Relaxed point defects in BaSr3Te2Se2 (R3m)

Each is one defect in a periodic cell, named by the atoms that it adds and removes. Nearby atoms may have rearranged, and its site needn't be the most stable one. Unless it was free, the lattice is the bulk crystal's, which may come from another functional.

Rb in place of one Sr atom (Ba7RbSe14Sr20Te14, charge +1), relaxed in r2SCAN:
56
Lattice="-11.613 4.0229 0 -2.3226 12.0686 0 -2.3226 -1.341 -15.2509" pbc="T T T"
Ba -11.609 6.779 -15.247
Te -8.777 6.084 -13.162
Te -7.331 8.584 -13.155
Te -6.955 1.355 -13.084
Te -13.953 5.257 -13.076
Te -4.613 5.327 -13.149
Te -11.685 9.456 -13.108
Te -13.942 13.513 -13.07
Sr -6.879 4.085 -11.058
Sr -4.623 7.925 -11.075
Sr -13.93 8.032 -11.117
Sr -11.608 12.107 -11.098
Sr -4.722 0.116 -10.963
Sr -11.766 4.006 -10.96
Rb -9.529 8.187 -10.634
Se -9.321 2.767 -9.43
Se -13.912 10.73 -9.364
Se -4.736 10.664 -9.402
Se -4.645 2.716 -9.34
Se -6.833 6.634 -9.259
Se -11.861 6.563 -9.224
Se -9.298 11.011 -9.213
Sr -6.997 1.46 -7.57
Sr -9.305 5.37 -7.64
Sr -4.601 5.371 -7.572
Sr -11.647 9.406 -7.607
Sr -6.985 9.369 -7.616
Sr -13.941 13.414 -7.62
Sr -2.405 1.299 -7.536
Te -11.601 4.02 -5.657
Te -9.323 8.046 -5.681
Te -11.611 12.094 -5.664
Te -2.303 3.994 -5.624
Te -6.954 4.071 -5.631
Te -4.625 8.062 -5.626
Te -7.02 12.037 -5.635
Sr -2.255 6.673 -3.769
Sr -4.633 2.62 -3.721
Sr -9.239 2.715 -3.737
Sr -11.602 6.689 -3.686
Sr -6.992 6.719 -3.737
Sr -9.306 10.715 -3.698
Sr -4.643 10.76 -3.738
Se -4.631 5.224 -2.057
Se -2.205 9.459 -2.072
Se -6.96 9.374 -1.994
Se -2.31 1.291 -1.918
Se -9.266 5.383 -1.89
Se -11.602 9.389 -1.948
Se -9.268 13.431 -1.936
Ba -4.406 7.909 -0.521
Ba -6.915 4.005 -0.064
Ba -13.898 16.061 -0.084
Ba -2.293 3.982 -0.026
Ba -7.007 12.017 -0.025
Ba -11.606 12.1 -0.015

Rb in place of one Sr atom (Ba7RbSe14Sr20Te14, charge +3, atomic moments summing to 1.1 μB), relaxed in r2SCAN:
56
Lattice="-11.613 4.0229 0 -2.3226 12.0686 0 -2.3226 -1.341 -15.2509" pbc="T T T"
Ba -4.661 2.685 -15.215
Te -9.257 5.008 -13.236
Te -6.896 9.447 -13.202
Te -11.947 9.538 -13.248
Te -14.031 13.481 -13.122
Te -6.96 1.125 -13.013
Te -13.906 5.373 -13.042
Te -4.755 5.448 -12.972
Rb -9.64 7.854 -11.606
Sr -6.989 3.766 -11.206
Sr -11.835 12.117 -11.215
Sr -13.989 8.052 -11.058
Sr -4.714 8.186 -11.055
Sr -6.843 11.964 -11.056
Sr -11.616 4.043 -11.035
Se -9.249 2.67 -9.363
Se -13.943 10.735 -9.354
Se -4.707 2.688 -9.342
Se -11.778 6.642 -9.299
Se -7.467 7.677 -9.296
Se -8.681 9.822 -9.307
Se -4.565 10.751 -9.278
Sr -2.345 1.343 -7.577
Sr -9.405 5.482 -7.621
Sr -11.542 9.261 -7.62
Sr -13.873 13.409 -7.595
Sr -6.95 1.551 -7.493
Sr -4.445 5.331 -7.492
Sr -6.656 9.564 -7.141
Te -6.968 4.189 -5.712
Te -11.532 12.019 -5.736
Te -11.608 4.033 -5.649
Te -2.239 4.011 -5.609
Te -9.247 8.058 -5.565
Te -4.478 7.986 -5.545
Te -7.001 12.239 -5.54
Sr -9.28 2.69 -3.754
Sr -9.299 10.716 -3.66
Sr -4.632 2.781 -3.646
Sr -11.576 6.697 -3.646
Sr -6.916 6.732 -3.633
Sr -2.229 6.681 -3.645
Sr -4.635 10.789 -3.648
Se -9.235 5.347 -1.98
Se -6.964 9.387 -1.955
Se -2.356 9.436 -2.028
Se -9.327 13.373 -2.04
Se -2.356 1.402 -1.944
Se -4.598 5.373 -1.92
Se -11.613 9.367 -1.912
Ba -6.943 3.862 -0.152
Ba -11.769 12.125 -0.154
Ba -11.621 4.091 -0.136
Ba -9.29 8.023 -0.052
Ba -4.667 8.051 -0.065
Ba -7.02 12.034 -0.088

Rb in place of one Sr atom (Ba7RbSe14Sr20Te14, charge +2, atomic moments summing to 0.6 μB), relaxed in r2SCAN:
56
Lattice="-11.613 4.0229 0 -2.3226 12.0686 0 -2.3226 -1.341 -15.2509" pbc="T T T"
Te -8.773 6.087 -13.154
Te -6.961 1.357 -13.078
Te -13.957 5.267 -13.07
Te -4.606 5.341 -13.143
Te -7.329 8.585 -13.149
Te -11.718 9.462 -13.086
Te -13.943 13.495 -13.067
Sr -13.941 8.007 -11.056
Sr -11.601 12.133 -11.059
Sr -4.727 0.112 -10.957
Sr -6.889 4.073 -11.037
Sr -4.622 7.941 -11.045
Sr -11.766 4.004 -10.947
Rb -9.52 8.181 -10.613
Se -9.326 2.772 -9.414
Se -13.912 10.725 -9.36
Se -4.739 10.663 -9.391
Se -4.654 2.714 -9.328
Se -6.832 6.631 -9.255
Se -11.863 6.561 -9.214
Se -9.305 11.012 -9.207
Sr -7.005 1.46 -7.564
Sr -9.308 5.376 -7.634
Sr -4.603 5.371 -7.566
Sr -11.65 9.415 -7.6
Sr -6.994 9.37 -7.612
Sr -13.948 13.411 -7.617
Sr -2.416 1.294 -7.537
Te -11.602 4.023 -5.653
Te -9.328 8.047 -5.676
Te -11.615 12.1 -5.653
Te -2.302 3.989 -5.625
Te -6.956 4.074 -5.632
Te -4.628 8.064 -5.62
Te -7.023 12.035 -5.631
Sr -2.255 6.667 -3.765
Sr -4.632 2.623 -3.716
Sr -9.232 2.722 -3.73
Sr -11.599 6.694 -3.679
Sr -6.994 6.719 -3.734
Sr -9.308 10.717 -3.697
Sr -4.646 10.764 -3.737
Se -4.629 5.231 -2.055
Se -2.207 9.462 -2.074
Se -6.97 9.381 -1.99
Se -2.31 1.292 -1.92
Se -9.269 5.386 -1.891
Se -11.603 9.394 -1.941
Se -9.268 13.432 -1.934
Ba -4.433 7.927 -0.541
Ba -11.58 4 -0.087
Ba -6.916 4.011 -0.064
Ba -11.618 12.117 -0.067
Ba -2.302 3.975 -0.039
Ba -9.297 8.101 -0.014
Ba -6.997 12.033 -0.035

Rb in place of one Sr atom (Ba16RbSe32Sr47Te32, charge -1), relaxed in r2SCAN:
128
Lattice="-18.5808 0 0 -9.2904 -16.0914 0 -9.2904 5.3638 15.2509" pbc="T T T"
Ba -18.58 -16.044 0.032
Ba -20.903 -12.068 0.001
Ba -16.259 -12.069 0
Ba -23.186 -8.069 0.031
Ba -13.976 -8.068 0.031
Ba -18.58 -8.046 0
Te -27.872 -13.409 2.182
Te -23.228 -13.409 2.184
Te -18.581 -13.382 2.216
Te -13.934 -13.41 2.184
Te -25.555 -9.386 2.189
Te -20.88 -9.398 2.217
Te -16.28 -9.4 2.216
Te -11.607 -9.388 2.188
Te -23.227 -5.357 2.188
Te -18.58 -5.362 2.183
Te -13.932 -5.357 2.189
Te -9.291 -5.363 2.181
Te -20.904 -1.341 2.182
Te -16.258 -1.34 2.182
Te -11.617 -1.344 2.188
Te -6.964 -1.347 2.189
Sr -27.871 -10.727 4.144
Sr -23.233 -10.726 4.144
Sr -13.929 -10.728 4.144
Sr -25.551 -6.701 4.137
Sr -20.906 -6.697 4.144
Sr -16.254 -6.698 4.144
Sr -11.611 -6.703 4.137
Sr -23.226 -2.681 4.145
Sr -13.936 -2.681 4.145
Sr -9.291 -2.684 4.138
Sr -11.617 1.337 4.144
Sr -6.965 1.336 4.144
Sr -18.581 -10.727 4.172
Sr -18.581 -2.681 4.152
Sr -20.904 1.341 4.152
Sr -16.258 1.342 4.152
Se -30.192 -12.059 5.876
Se -25.55 -12.059 5.876
Se -20.897 -12.063 5.89
Se -16.265 -12.064 5.89
Se -18.58 -8.053 5.89
Se -27.871 -8.043 5.889
Se -23.228 -8.043 5.885
Se -13.934 -8.045 5.885
Se -25.551 -4.023 5.89
Se -20.912 -4.025 5.876
Se -16.25 -4.026 5.876
Se -11.612 -4.024 5.889
Se -23.234 -0.005 5.877
Se -18.581 0.001 5.879
Se -13.929 -0.005 5.876
Se -9.291 -0.001 5.885
Sr -23.206 -13.398 7.614
Sr -13.955 -13.398 7.615
Sr -30.196 -9.392 7.628
Sr -25.546 -9.391 7.628
Sr -20.911 -9.381 7.636
Sr -16.25 -9.382 7.636
Sr -23.221 -5.362 7.628
Sr -18.581 -5.386 7.614
Sr -13.941 -5.364 7.628
Sr -9.291 -5.364 7.626
Sr -25.546 -1.336 7.629
Sr -11.617 -1.337 7.628
Sr -9.291 2.674 7.636
Sr -20.89 -1.332 7.656
Sr -16.272 -1.333 7.656
Sr -18.58 2.667 7.656
Te -18.581 -2.787 9.527
Te -20.995 1.396 9.527
Te -16.166 1.394 9.527
Te -32.519 -10.714 9.605
Te -27.871 -10.714 9.595
Te -23.223 -10.715 9.604
Te -18.581 -10.727 9.599
Te -30.192 -6.703 9.597
Te -25.551 -6.703 9.597
Te -20.913 -6.712 9.605
Te -16.25 -6.713 9.604
Te -27.872 -2.685 9.597
Te -23.238 -2.687 9.596
Te -13.925 -2.688 9.595
Te -25.561 1.339 9.604
Te -11.601 1.337 9.604
Sr -32.515 -8.043 11.566
Sr -27.871 -8.047 11.569
Sr -23.228 -8.044 11.566
Sr -18.582 -8.038 11.561
Sr -30.196 -4.022 11.569
Sr -25.547 -4.021 11.569
Sr -20.9 -3.998 11.566
Sr -16.263 -3.999 11.565
Sr -27.871 -0.001 11.566
Sr -23.204 -0.005 11.566
Rb -18.581 0.001 11.598
Sr -13.958 -0.008 11.566
Sr -25.542 4.021 11.561
Sr -20.885 4.01 11.566
Sr -16.276 4.008 11.565
Sr -11.619 4.02 11.561
Se -30.201 -9.371 13.304
Se -25.541 -9.372 13.303
Se -20.902 -9.388 13.302
Se -16.261 -9.387 13.302
Se -27.871 -5.363 13.307
Se -23.236 -5.377 13.303
Se -18.582 -5.367 13.304
Se -13.928 -5.376 13.303
Se -25.565 -1.34 13.303
Se -11.596 -1.342 13.303
Se -23.229 2.686 13.304
Se -13.931 2.684 13.304
Se -9.29 2.685 13.302
Se -21.046 -1.421 13.405
Se -16.116 -1.423 13.405
Se -18.58 2.848 13.404
Ba -32.512 -10.727 15.246
Ba -20.906 -6.701 15.245
Ba -16.258 -6.699 15.246
Ba -18.581 -2.662 15.217
Ba -25.544 1.338 15.246
Ba -20.887 1.333 15.217
Ba -16.275 1.331 15.216
Ba -11.616 1.337 15.245
Ba -13.94 5.362 15.246
Ba -9.291 5.364 15.248
